Relaxed point defects in SnMgIn14O24 (P-1)

Each is one defect in a periodic cell, named by the atoms that it adds and removes. Nearby atoms may have rearranged, and its site needn't be the most stable one. Unless it was free, the lattice is the bulk crystal's, which may come from another functional.

O in place of one Sn atom (In28Mg2O49Sn, charge -6), loosely relaxed in r2SCAN:
80
Lattice="5.8296 -4.1115 7.163 5.8361 8.2593 0.0152 -5.8217 4.1334 7.1692" pbc="T T T"
O 1.999 3.023 1.522
O 3.941 4.938 1.821
O 5.062 7.516 1.893
In 1.632 5.019 2.054
O 2.162 -0.105 3.306
O -0.87 1.8 3.39
In -1.258 3.903 3.352
In 4.436 6.211 3.502
O 2.359 6.579 3.472
O 6.567 5.834 3.583
O 4.448 2.358 3.694
In 4.174 0.221 3.782
O 0.486 4.823 3.843
In 1.313 8.36 3.817
O 4.014 4.977 5.119
In 7.115 7.363 5.102
O -2.096 3.441 5.244
O 4.831 7.469 5.161
O 6.812 3.382 5.255
In -1.188 1.334 5.417
In 7.421 1.362 5.437
O 2.233 3.122 5.415
In 1.778 5.176 5.369
O 0.424 7.363 5.491
O 2.513 9.19 5.469
O 3.357 -1.082 5.552
O 5.397 0.808 5.554
In -4.134 2.974 5.621
In 4.327 2.934 5.65
O 0.727 0.728 6.189
O 9.379 4.254 6.85
In 4.636 6.017 6.834
O -1.977 6.199 6.833
O 0.442 4.456 6.855
O 6.784 6.101 6.854
In -4.162 6.072 6.95
Mg 7.257 4.092 7.135
Mg -1.521 4.161 7.139
In 1.497 8.227 7.116
O 0.45 10.168 7.096
In 4.355 -0.087 7.17
In 1.289 2.427 7.157
O 2.539 6.304 7.163
O 5.397 -1.993 7.254
O 3.318 1.716 7.3
O 7.809 2.07 7.448
O -1.062 2.194 7.45
In 9.993 2.25 7.383
O 5.137 3.94 7.466
O -3.597 4.041 7.471
O 5.403 0.933 8.679
In 1.119 5.287 8.654
In 9.954 5.272 8.775
O 4.831 6.923 8.818
In 7.062 6.93 8.832
O 0.447 7.342 8.764
O 2.516 9.19 8.799
O 3.29 -0.945 8.853
In 4.186 2.744 8.914
In -1.718 6.912 8.896
O -0.966 4.772 8.999
In 1.37 11.118 8.967
In -1.23 0.97 9.125
O 2.008 3.401 9.055
O 7.797 4.865 9.08
O 0.882 0.716 9.168
O 4.901 4.199 10.379
O 2.303 5.949 10.408
In 1.567 8.056 10.503
O 3.548 1.743 10.738
In 1.427 2.089 10.697
O -0.714 2.4 10.715
Sn 4.361 6.185 10.715
O 6.407 6.407 11.043
O 3.837 8.162 11.055
In 4.198 3.169 12.255
O 0.853 0.778 12.368
O 1.978 3.398 12.378
In -1.273 1.281 12.55
O 3.895 5.455 12.608

O in place of one Sn atom (In28Mg2O49Sn, charge -1, atomic moments summing to 0.9 μB), loosely relaxed in r2SCAN:
80
Lattice="5.8296 -4.1115 7.163 5.8361 8.2593 0.0152 -5.8217 4.1334 7.1692" pbc="T T T"
O 2.039 3.011 1.467
In 7.111 6.992 1.807
O 3.931 4.945 1.878
In 1.704 4.976 1.931
O 4.976 7.513 1.978
O 2.13 -0.196 3.335
O -1.067 1.829 3.33
O 2.133 6.386 3.546
O 6.461 5.776 3.617
In 4.366 6.186 3.572
In 4.137 0.179 3.8
O 3.849 2.343 3.826
O 1.441 2.473 4.118
O 0.929 3.801 4.062
In 7.143 7.219 5.071
O 6.765 3.394 5.237
O 3.794 4.921 5.238
In -1.322 1.372 5.325
O 0.993 1.783 5.252
O -2.075 3.459 5.284
O 4.991 7.548 5.289
In 4.569 -2.812 5.4
In 7.498 1.349 5.422
O 5.429 0.896 5.526
In 1.696 5.452 5.463
O 0.44 7.261 5.518
O 2.456 9.146 5.47
O 3.362 -0.999 5.589
In 4.663 2.982 5.639
In -4.145 2.981 5.658
O 0.656 4.306 6.85
O 9.378 4.276 6.838
In 4.628 6.029 6.934
O -1.9 6.152 6.862
O 6.783 6.188 6.886
In -4.127 6.018 6.955
O 3.311 1.914 7.103
Mg -1.46 4.153 7.149
O 0.435 10.183 7.126
O 5.419 -1.922 7.244
In 4.405 0 7.174
Mg 7.302 4.118 7.168
In 1.454 8.274 7.186
O -0.864 1.992 7.342
O 2.542 6.382 7.251
O 7.804 2.093 7.418
In 9.994 2.273 7.417
In 1.257 2.318 7.455
O -3.543 4 7.512
O 5.203 3.976 7.503
In 1.206 5.313 8.72
In 9.942 5.296 8.688
O 3.265 -0.848 8.762
O 2.523 9.246 8.817
O 5.42 0.969 8.919
In 4.195 2.828 8.95
In -1.69 6.903 8.917
In 7.08 6.909 8.917
O 4.865 6.954 8.872
O 0.438 7.338 8.856
O 0.941 0.788 9.057
O 2.069 3.412 9.143
O -0.863 4.822 9.077
O 7.811 4.847 9.097
In -1.241 0.94 9.168
O 4.928 4.218 10.436
In 4.426 -0.21 10.489
O 2.341 5.971 10.464
In 1.654 8.098 10.51
O -0.702 2.394 10.704
O 3.608 1.752 10.777
In 1.448 2.089 10.762
Sn 4.393 6.209 10.772
In 7.105 4.259 10.97
O 6.441 6.44 11.053
O 3.842 8.186 11.085
In 4.173 3.214 12.326
O 0.865 0.775 12.379
O 1.997 3.384 12.417
O 3.932 5.453 12.652

O in place of one Sn atom (In28Mg2O49Sn, charge -3, atomic moments summing to 0.9 μB), loosely relaxed in r2SCAN:
80
Lattice="5.8296 -4.1115 7.163 5.8361 8.2593 0.0152 -5.8217 4.1334 7.1692" pbc="T T T"
O 2.036 3.055 1.424
In 4.109 2.78 1.802
O 3.942 4.954 1.908
O 5.012 7.543 1.905
In 1.684 5.006 2.046
O -0.111 1.916 3.029
O 2.149 -0.165 3.294
In -1.192 4.084 3.399
O -1.244 1.28 3.525
O 2.298 6.598 3.524
In 4.396 6.22 3.589
O 6.493 5.849 3.654
In 4.13 0.233 3.809
O 3.864 2.338 3.823
In 1.339 8.432 3.819
O 0.775 4.385 3.877
In 1.27 -0.824 5.122
O -1.967 3.362 5.215
O 6.768 3.4 5.245
O 3.769 4.891 5.227
O 4.834 7.44 5.328
In 4.575 -2.777 5.376
In 1.669 5.441 5.388
O 5.458 0.88 5.525
In 7.501 1.368 5.451
O 0.459 7.326 5.505
O 2.499 9.197 5.538
O 3.364 -0.98 5.603
In -4.085 2.993 5.643
In 4.627 2.976 5.608
In -1.239 1.301 5.685
O 0.843 1.11 5.785
O 0.671 4.275 6.839
O 9.374 4.255 6.766
In -4.102 6.038 6.941
In 4.621 6.012 6.919
O -1.87 6.165 6.855
O 6.811 6.22 6.901
O 3.35 1.939 7.109
Mg 7.288 4.141 7.149
O 0.447 10.191 7.12
O 5.418 -1.923 7.196
In 4.407 0.022 7.183
Mg -1.421 4.173 7.187
O 2.517 6.367 7.246
In 1.45 8.267 7.196
In 10.001 2.246 7.431
In 1.26 2.278 7.408
O 7.828 2.097 7.453
O -3.517 4.012 7.467
O 5.219 4.012 7.481
O -0.994 2.185 7.592
In 9.928 5.28 8.559
In 1.201 5.311 8.691
O 5.399 1.069 8.76
O 2.515 9.227 8.843
O 3.423 -0.919 8.947
In 4.201 2.866 8.915
In 7.132 6.948 8.901
O 4.872 6.972 8.868
O 0.432 7.354 8.864
In 1.325 11.127 8.968
O 0.968 0.778 9.1
O 2.074 3.413 9.128
O -0.85 4.845 9.075
O 7.832 4.9 9.065
In -1.236 0.95 9.242
O 4.954 4.246 10.413
O 2.346 5.988 10.459
In 1.621 8.126 10.525
O -0.677 2.426 10.74
Sn 4.399 6.216 10.749
O 3.62 1.815 10.784
In 1.471 2.122 10.757
O 6.467 6.449 11.052
O 3.858 8.196 11.089
In 4.205 3.242 12.325
O 0.902 0.782 12.362
O 2.022 3.407 12.42
O 3.943 5.47 12.64

O in place of one Sn atom (In28Mg2O49Sn, charge -5, atomic moments summing to 0.9 μB), loosely relaxed in r2SCAN:
80
Lattice="5.8296 -4.1115 7.163 5.8361 8.2593 0.0152 -5.8217 4.1334 7.1692" pbc="T T T"
O 2.022 3.008 1.449
O 3.932 4.937 1.827
O 5.027 7.513 1.897
In 1.658 4.972 2.031
O 2.15 -0.134 3.295
O -0.941 1.78 3.381
In -1.221 3.904 3.368
In 4.39 6.209 3.507
O 2.262 6.536 3.482
O 6.522 5.826 3.592
O 4.323 2.345 3.691
In 4.154 0.222 3.784
In 1.311 8.386 3.804
O 0.757 4.3 3.851
O 3.917 4.963 5.137
In 7.106 7.361 5.093
O -2.08 3.444 5.248
O 6.775 3.386 5.245
O 4.795 7.456 5.165
In 4.544 -2.815 5.388
In -1.203 1.331 5.408
In 7.451 1.363 5.431
In 1.733 5.252 5.379
O 2.233 2.986 5.461
O 0.439 7.291 5.466
O 2.492 9.184 5.468
O 3.359 -1.031 5.561
O 5.422 0.842 5.562
In -4.127 2.974 5.622
In 4.486 2.97 5.617
O 0.71 0.738 6.156
O 9.374 4.269 6.838
In 4.625 6.039 6.837
O 6.778 6.118 6.847
O -1.949 6.178 6.816
O 0.481 4.411 6.853
In -4.153 6.045 6.923
Mg 7.266 4.112 7.143
Mg -1.512 4.156 7.141
In 1.48 8.231 7.12
O 0.436 10.161 7.089
O 5.398 -1.954 7.247
In 4.372 -0.035 7.178
O 3.344 1.829 7.21
O 2.529 6.313 7.186
In 1.209 2.358 7.275
O 7.802 2.074 7.44
In 9.986 2.262 7.389
O -1.077 2.183 7.463
O -3.596 4.025 7.468
O 5.154 3.979 7.468
In 1.133 5.29 8.662
In 9.95 5.293 8.749
O 3.295 -0.888 8.832
O 5.393 0.998 8.774
O 4.838 6.957 8.819
In 7.071 6.954 8.818
O 0.439 7.338 8.772
O 2.498 9.194 8.804
In 4.18 2.806 8.917
In -1.709 6.898 8.874
O -0.934 4.768 9.008
In 1.337 11.114 8.963
O 0.897 0.769 9.12
O 2.026 3.4 9.073
O 7.803 4.885 9.073
In -1.251 0.979 9.151
O 4.909 4.228 10.389
O 2.311 5.965 10.418
In 1.575 8.076 10.496
In 1.447 2.081 10.714
O -0.703 2.407 10.724
Sn 4.372 6.213 10.715
O 3.601 1.755 10.753
O 6.418 6.435 11.03
O 3.831 8.182 11.063
In 4.188 3.206 12.273
O 0.854 0.778 12.362
O 1.988 3.4 12.369
O 3.907 5.464 12.609

O in place of one Sn atom (In28Mg2O49Sn, charge +1, atomic moments summing to 2.6 μB), loosely relaxed in r2SCAN:
80
Lattice="5.8296 -4.1115 7.163 5.8361 8.2593 0.0152 -5.8217 4.1334 7.1692" pbc="T T T"
O 2.04 2.982 1.536
In 1.674 5.019 1.915
O 3.908 4.961 1.873
O 4.958 7.589 2.006
O 2.081 -0.104 3.325
O -0.403 2.001 3.348
O 0.901 2.469 3.581
O 6.518 5.906 3.635
In 4.348 6.195 3.584
O 2.1 6.369 3.551
In 4.154 0.11 3.788
O 3.788 2.299 3.807
O 0.799 3.869 3.85
In 1.27 8.366 3.823
O -2.028 3.346 5.193
O 6.715 3.422 5.215
O 3.755 4.866 5.212
In 7.082 7.359 5.199
O 4.823 7.468 5.274
O 5.381 0.934 5.428
In 7.478 1.381 5.382
In -1.259 1.325 5.518
In 1.679 5.446 5.46
O 0.432 7.279 5.536
O 2.491 9.166 5.471
O 3.355 -1.008 5.561
In -4.147 2.969 5.638
O 0.875 1.132 5.691
In 4.639 2.999 5.683
O 0.638 4.264 6.795
O 9.371 4.275 6.809
In -4.128 6.014 6.929
In 4.605 6.022 6.943
O -1.932 6.171 6.862
O 6.781 6.198 6.934
O 3.346 1.919 7.117
O 0.416 10.197 7.136
O 5.421 -1.893 7.241
In 4.377 0.015 7.16
Mg -1.453 4.139 7.171
Mg 7.283 4.144 7.155
In 1.465 8.278 7.187
O 2.515 6.361 7.254
O 7.786 2.1 7.392
In 1.246 2.247 7.433
In 9.977 2.284 7.4
O -0.967 2.107 7.483
O -3.532 3.994 7.488
O 5.207 4.016 7.511
In 9.944 5.293 8.608
In 1.22 5.313 8.703
O 2.501 9.264 8.828
O 3.364 -0.96 8.907
O 5.388 1.009 8.85
In 4.178 2.883 8.937
In -1.644 6.939 8.863
O 4.849 6.963 8.872
O 0.44 7.361 8.868
In 1.276 11.119 8.941
In 7.082 6.906 8.951
O 0.969 0.765 9.082
O 2.043 3.405 9.114
O -0.864 4.874 9.1
O 7.879 4.852 9.136
In -1.246 0.91 9.189
O 4.931 4.235 10.433
In 4.405 -0.037 10.507
O 2.326 5.986 10.462
In 1.648 8.145 10.52
O -0.703 2.38 10.704
O 3.588 1.836 10.804
In 1.436 2.117 10.76
Sn 4.38 6.217 10.758
O 6.437 6.431 11.055
O 3.831 8.193 11.08
In 4.165 3.275 12.343
O 0.876 0.778 12.378
O 1.96 3.409 12.45
In -1.253 1.309 12.548
O 3.915 5.466 12.645

O in place of one In atom (In27Mg2O49Sn2, charge +1, atomic moments summing to 1.7 μB), loosely relaxed in r2SCAN:
80
Lattice="5.8296 -4.1115 7.163 5.8361 8.2593 0.0152 -5.8217 4.1334 7.1692" pbc="T T T"
O 1.896 2.829 1.677
In 7.096 7.007 1.848
O 3.862 4.889 1.867
In 1.684 5.021 2.011
O 4.939 7.529 1.95
O 2.097 0.151 3.166
O -0.619 1.852 3.25
In -1.242 4.027 3.394
O 6.447 5.813 3.54
O 2.219 6.517 3.514
Sn 1.447 2.04 3.582
In 4.377 6.203 3.579
In 4.116 0.172 3.738
O 3.524 2.341 3.848
O 0.913 4.064 3.878
O 6.698 3.342 5.217
O -2.019 3.399 5.233
O 3.751 4.886 5.209
O 5.297 0.844 5.437
In 7.454 1.325 5.381
In -1.191 1.368 5.401
In 1.63 5.431 5.384
O 4.729 7.476 5.352
O 0.947 1.505 5.472
O 0.438 7.288 5.512
O 2.536 9.157 5.459
In 4.585 2.983 5.611
O 3.052 -1.124 5.689
In -4.092 2.954 5.68
O 7.488 7.055 5.691
O 9.368 4.248 6.825
O 0.624 4.308 6.835
O 7.048 6.307 6.776
In -4.143 6.005 6.941
In 4.542 6.023 6.913
O -1.966 6.21 6.909
O 5.36 -1.865 7.138
O 3.356 1.953 7.127
O 0.442 10.178 7.132
In 4.43 0.074 7.239
Mg 7.326 4 7.173
Mg -1.453 4.145 7.17
O 2.49 6.376 7.239
In 1.462 8.277 7.183
O 7.794 2.018 7.399
O -0.952 2.079 7.45
In 9.996 2.225 7.405
In 1.233 2.297 7.393
O -3.55 3.996 7.501
O 5.263 4.083 7.463
In 1.214 5.312 8.682
In 9.958 5.321 8.679
O 5.424 1.072 8.838
O 4.967 6.932 8.81
O 2.503 9.266 8.847
O 3.362 -0.854 8.877
In 4.192 2.9 8.931
In -1.646 6.919 8.919
O 0.44 7.355 8.874
O 0.931 0.823 9.105
O 2.051 3.407 9.127
O -0.86 4.876 9.092
O 7.812 4.946 9.053
In 7.143 7.003 9.099
In -1.257 0.945 9.173
O 4.956 4.228 10.408
O 2.338 5.974 10.441
In 1.639 8.118 10.526
Sn 4.388 6.178 10.732
O 3.624 1.803 10.801
In 1.456 2.125 10.766
O -0.794 2.395 10.822
In 7.128 4.28 10.967
O 3.861 8.149 11.038
O 6.443 6.433 11.094
In 4.18 3.238 12.338
O 0.905 0.75 12.362
O 1.958 3.383 12.457
In -1.194 1.169 12.555
O 3.912 5.444 12.625

O in place of one In atom (In27Mg2O49Sn2, charge -1), loosely relaxed in r2SCAN:
80
Lattice="5.8296 -4.1115 7.163 5.8361 8.2593 0.0152 -5.8217 4.1334 7.1692" pbc="T T T"
O 1.903 2.828 1.67
O 3.852 4.883 1.882
In 7.092 6.96 1.85
O 4.936 7.527 1.937
In 1.685 5.03 2.017
O 2.077 0.155 3.135
O -0.616 1.85 3.236
In -1.244 4.004 3.386
O 6.443 5.762 3.465
O 2.234 6.516 3.519
Sn 1.444 2.036 3.575
In 4.434 6.244 3.627
In 4.072 0.142 3.769
In 1.301 8.392 3.811
O 3.524 2.326 3.854
O 0.912 4.08 3.866
O 6.698 3.331 5.208
O -2.019 3.38 5.222
O 3.762 4.861 5.2
O 4.734 7.482 5.35
O 5.311 0.843 5.435
In -1.197 1.302 5.395
In 7.449 1.325 5.38
O 0.942 1.584 5.449
In 1.661 5.422 5.379
O 2.487 9.193 5.443
O 0.427 7.266 5.499
In 4.593 2.977 5.612
O 3.145 -1.122 5.729
In -4.115 2.951 5.657
O 1.67 -1.143 5.785
O 9.381 4.231 6.829
O 0.61 4.321 6.831
In -4.153 5.984 6.944
In 4.612 6.064 6.854
O -1.978 6.198 6.905
O 7.057 6.232 6.868
O 3.351 1.952 7.121
Mg 7.326 4.056 7.135
O 0.422 10.154 7.122
O 5.379 -1.883 7.162
In 4.372 0.044 7.216
Mg -1.465 4.122 7.164
O 2.513 6.347 7.225
In 1.488 8.262 7.152
O 7.788 2.025 7.397
O -0.951 2.08 7.442
In 9.992 2.219 7.419
In 1.225 2.292 7.369
O -3.566 3.973 7.488
O 5.25 4.077 7.466
In 1.211 5.305 8.668
In 9.958 5.307 8.686
O 5.414 1.053 8.821
O 4.921 6.932 8.817
O 0.432 7.326 8.823
O 2.535 9.227 8.788
O 3.356 -0.874 8.892
In 4.191 2.888 8.918
In -1.653 6.91 8.928
In 7.126 6.965 8.999
O 0.94 0.804 9.073
O 2.043 3.395 9.12
O -0.875 4.863 9.115
O 7.829 4.905 9.075
In -1.251 0.92 9.154
O 4.941 4.222 10.409
O 2.327 5.965 10.436
In 1.617 8.126 10.493
Sn 4.378 6.188 10.727
O 3.616 1.792 10.788
In 1.443 2.1 10.753
O -0.776 2.388 10.777
O 3.837 8.155 11.044
O 6.424 6.44 11.057
In 4.171 3.228 12.331
O 0.876 0.752 12.356
O 1.956 3.373 12.448
In -1.258 1.218 12.552
O 3.899 5.438 12.621

O in place of one In atom (In27Mg2O49Sn2, charge -3), loosely relaxed in r2SCAN:
80
Lattice="5.8296 -4.1115 7.163 5.8361 8.2593 0.0152 -5.8217 4.1334 7.1692" pbc="T T T"
O 1.945 2.856 1.675
In 7.102 6.98 1.833
O 3.86 4.89 1.866
O 4.935 7.538 1.939
In 1.673 5.034 1.991
O 2.097 0.215 3.023
O -0.592 1.845 3.241
In -1.224 3.993 3.365
O 6.435 5.784 3.41
O 2.201 6.515 3.492
Sn 1.467 2.041 3.573
In 4.427 6.229 3.609
In 4.081 0.105 3.835
In 1.312 8.407 3.807
O 3.538 2.329 3.872
O 0.923 4.089 3.865
O -1.997 3.392 5.215
O 6.723 3.361 5.204
O 3.768 4.848 5.183
O 4.498 7.509 5.272
In 4.524 -2.781 5.38
In -1.182 1.297 5.381
In 7.473 1.355 5.396
O 0.945 1.591 5.434
In 1.695 5.42 5.386
O 2.46 9.247 5.443
O 3.44 -1.005 5.508
O 5.405 0.935 5.458
O 0.453 7.267 5.512
In -4.117 2.984 5.64
In 4.616 2.977 5.641
O 6.773 5.904 6.371
O 0.633 4.307 6.84
O 9.407 4.258 6.831
In 4.687 6.093 6.828
O -1.945 6.198 6.919
In -4.134 5.988 6.963
O 6.874 7.261 6.984
In 4.292 -0.015 7.128
O 3.335 1.933 7.122
Mg 7.315 4.108 7.125
O 0.431 10.164 7.126
Mg -1.439 4.113 7.174
O 2.537 6.342 7.228
In 1.526 8.269 7.156
O 5.446 -1.905 7.251
O -0.939 2.063 7.428
O 7.811 2.067 7.409
In 1.238 2.24 7.378
In 10.002 2.259 7.416
O -3.532 3.967 7.46
O 5.205 4.009 7.503
In 1.233 5.306 8.678
In 9.973 5.322 8.683
O 5.407 1.011 8.784
O 0.46 7.34 8.834
O 2.562 9.239 8.788
O 3.384 -0.885 8.928
In 4.198 2.851 8.925
O 4.854 6.921 8.863
In -1.629 6.908 8.961
In 7.133 6.989 9.011
O 0.976 0.832 9.116
O 2.074 3.407 9.123
O -0.855 4.874 9.147
O 7.824 4.925 9.057
In -1.214 0.905 9.159
O 4.949 4.22 10.437
O 2.329 5.972 10.457
In 1.647 8.167 10.523
O -0.682 2.386 10.656
Sn 4.377 6.202 10.74
O 3.644 1.791 10.807
In 1.46 2.121 10.762
O 6.424 6.454 11.061
O 3.844 8.176 11.078
In 4.195 3.236 12.344
O 0.869 0.783 12.372
O 1.994 3.383 12.467
O 3.918 5.447 12.637

O in place of one In atom (In27Mg2O49Sn2, charge -5), loosely relaxed in r2SCAN:
80
Lattice="5.8296 -4.1115 7.163 5.8361 8.2593 0.0152 -5.8217 4.1334 7.1692" pbc="T T T"
O 1.969 2.917 1.652
In 7.115 6.998 1.817
O 3.895 4.917 1.878
In 1.653 5.109 2.002
O 4.962 7.538 1.96
O 2.003 0.195 3.179
O -0.492 1.865 3.22
Sn 1.498 2.136 3.523
O 6.515 5.891 3.56
In 4.428 6.248 3.6
O 2.276 6.532 3.576
In 4.171 0.086 3.823
O 3.535 2.362 3.81
O 0.979 4.112 3.902
O 3.163 -1.484 4.843
O 5.421 0.974 5.239
O 6.791 3.386 5.191
O 3.872 4.909 5.172
In 1.32 -0.78 5.344
O 0.937 1.533 5.348
O -1.928 3.43 5.294
O 4.946 7.554 5.308
In 7.466 1.322 5.365
In -1.188 1.41 5.359
In 1.73 5.373 5.444
In 4.612 -2.797 5.456
O 0.483 7.287 5.533
O 2.561 9.176 5.471
In 4.672 2.922 5.619
In -4.047 2.959 5.608
O 9.387 4.224 6.822
O 6.743 5.948 6.767
O 0.614 4.337 6.866
In 4.668 5.905 6.938
O -1.931 6.21 6.94
O 3.177 2.693 6.984
In -4.149 5.986 6.99
O 2.063 0.031 7.12
Mg 7.331 4.068 7.144
Mg -1.383 4.12 7.192
O 2.583 6.34 7.236
In 1.543 8.256 7.179
O 0.47 10.151 7.151
O 5.441 -2.08 7.283
In 1.324 1.99 7.436
O 7.832 2.02 7.377
In 10.014 2.273 7.402
O -0.87 2.013 7.461
O 5.355 3.925 7.525
O -3.473 3.953 7.513
In 7.205 7.016 8.645
In 4.112 -2.892 8.703
In 1.246 5.231 8.703
O 4.93 6.919 8.842
O 2.577 9.262 8.836
In 4.18 2.832 8.874
In -1.592 6.931 8.941
O 0.505 7.345 8.875
O 5.428 1.144 8.973
O 7.83 4.767 9.02
O -0.88 4.873 9.121
O 2.048 3.37 9.246
O 0.91 0.738 9.333
In -1.174 0.946 9.26
O 3.156 -1.206 9.616
O 4.931 4.204 10.422
O 2.386 5.983 10.427
In 4.603 -0.072 10.506
In 1.735 8.193 10.556
O -0.535 2.432 10.725
Sn 4.44 6.188 10.734
In 1.527 2.07 10.835
O 3.65 1.798 10.889
In 7.138 4.317 10.928
O 3.914 8.156 11.085
O 6.42 6.355 11.172
O 0.933 0.731 12.427
In 4.218 3.244 12.354
O 2.014 3.372 12.541
O 3.928 5.439 12.642

O in place of one In atom (In27Mg2O49Sn2, charge -2, atomic moments summing to 0.9 μB), loosely relaxed in r2SCAN:
80
Lattice="5.8296 -4.1115 7.163 5.8361 8.2593 0.0152 -5.8217 4.1334 7.1692" pbc="T T T"
O 1.934 2.85 1.682
In 7.092 6.984 1.84
O 3.858 4.892 1.877
O 4.924 7.539 1.949
In 1.683 5.031 1.998
O 2.089 0.198 3.057
O -0.605 1.841 3.25
In -1.225 4.007 3.376
O 6.436 5.784 3.432
O 2.207 6.523 3.501
Sn 1.453 2.037 3.578
In 4.424 6.242 3.625
In 4.076 0.106 3.836
O 3.522 2.328 3.873
O 0.914 4.085 3.862
O -2.008 3.392 5.215
O 6.731 3.372 5.206
O 3.732 4.849 5.194
O 4.586 7.49 5.338
In 4.546 -2.797 5.382
O 5.408 0.939 5.442
In -1.196 1.305 5.391
In 7.481 1.357 5.377
O 0.934 1.578 5.444
In 1.642 5.427 5.378
O 2.461 9.227 5.442
O 3.439 -1.003 5.541
O 0.432 7.279 5.504
In 4.615 2.974 5.619
In -4.113 2.982 5.658
O 6.742 5.9 6.458
O 0.611 4.316 6.837
O 9.387 4.265 6.823
In 4.54 6.048 6.858
O -1.953 6.204 6.917
O 7.181 7.135 6.856
In -4.128 5.987 6.954
In 4.361 0.003 7.138
O 3.347 1.938 7.117
O 0.421 10.171 7.129
Mg 7.323 4.043 7.155
Mg -1.453 4.119 7.175
O 2.476 6.349 7.241
In 1.482 8.279 7.161
O 5.451 -1.914 7.251
O -0.939 2.076 7.431
O 7.81 2.052 7.403
In 1.241 2.278 7.366
In 9.997 2.253 7.419
O -3.537 3.97 7.474
O 5.213 4.04 7.476
In 1.192 5.3 8.689
In 9.98 5.324 8.678
O 5.418 1.034 8.789
O 4.957 6.929 8.803
O 0.44 7.34 8.846
O 2.551 9.234 8.785
O 3.396 -0.868 8.924
In 4.198 2.861 8.917
O 7.817 4.949 9.049
In -1.642 6.908 8.96
O 0.978 0.819 9.083
O 2.067 3.408 9.114
O -0.88 4.867 9.145
In 7.168 7.006 9.076
In -1.221 0.928 9.15
O 4.95 4.235 10.41
O 2.345 5.982 10.429
In 1.644 8.155 10.507
O -0.691 2.384 10.671
Sn 4.386 6.207 10.718
O 3.639 1.8 10.795
In 1.461 2.12 10.756
In 7.133 4.292 10.965
O 3.864 8.177 11.045
O 6.428 6.454 11.069
In 4.179 3.243 12.336
O 0.878 0.777 12.36
O 1.985 3.389 12.456
O 3.921 5.459 12.62

O in place of one In atom (In27Mg2O49Sn2, charge -4, atomic moments summing to 0.9 μB), loosely relaxed in r2SCAN:
80
Lattice="5.8296 -4.1115 7.163 5.8361 8.2593 0.0152 -5.8217 4.1334 7.1692" pbc="T T T"
O 1.977 2.898 1.66
In 7.098 7.009 1.798
O 3.895 4.917 1.876
In 1.685 5.088 2.006
O 4.949 7.537 1.967
O 1.998 0.183 3.176
O -0.491 1.846 3.248
In -1.203 4.039 3.362
Sn 1.499 2.124 3.536
O 6.506 5.908 3.582
In 4.411 6.223 3.599
O 2.276 6.532 3.583
In 4.184 0.088 3.809
O 3.53 2.35 3.823
O 0.992 4.089 3.929
O 3.184 -1.474 4.843
In 1.304 -0.814 5.235
O 5.457 0.992 5.177
O 6.772 3.432 5.223
O 3.831 4.885 5.206
O -1.919 3.43 5.293
O 4.934 7.539 5.309
In 7.474 1.348 5.377
In -1.194 1.404 5.357
O 0.96 1.476 5.38
In 1.698 5.414 5.43
In 4.625 -2.795 5.453
O 0.471 7.293 5.537
O 2.547 9.186 5.465
In 4.639 2.898 5.638
In -4.047 2.974 5.603
O 9.371 4.256 6.83
O 6.744 6.063 6.848
O 0.679 4.277 6.869
In 4.632 5.973 6.933
O -1.916 6.209 6.931
In -4.136 5.991 6.973
O 2.134 -0.092 7.092
O 3.317 2.131 7.063
O 0.455 10.171 7.135
Mg -1.385 4.118 7.187
Mg 7.307 4.104 7.154
O 2.55 6.371 7.236
In 1.52 8.283 7.189
O 5.463 -2.092 7.275
O -0.885 2.016 7.448
O 7.819 2.049 7.389
In 1.297 2.082 7.429
In 9.998 2.301 7.401
O -3.476 3.96 7.503
O 5.235 3.975 7.488
In 4.121 -2.882 8.692
In 1.245 5.266 8.716
O 4.905 6.95 8.849
In 7.167 6.987 8.804
O 2.557 9.28 8.847
In 4.208 2.792 8.9
In -1.599 6.927 8.941
O 0.494 7.364 8.891
O 5.481 1.143 9.022
O 7.802 4.781 9.031
O -0.869 4.873 9.099
O 0.932 0.778 9.243
O 2.091 3.388 9.168
In -1.187 0.958 9.252
O 3.195 -1.185 9.583
O 4.936 4.217 10.424
O 2.376 5.997 10.439
In 1.727 8.201 10.573
O -0.523 2.433 10.694
Sn 4.428 6.199 10.741
In 1.535 2.093 10.803
O 3.646 1.802 10.878
In 7.131 4.311 10.941
O 6.436 6.392 11.111
O 3.913 8.168 11.087
O 0.945 0.743 12.391
In 4.206 3.256 12.351
O 2.02 3.385 12.521
O 3.933 5.458 12.645
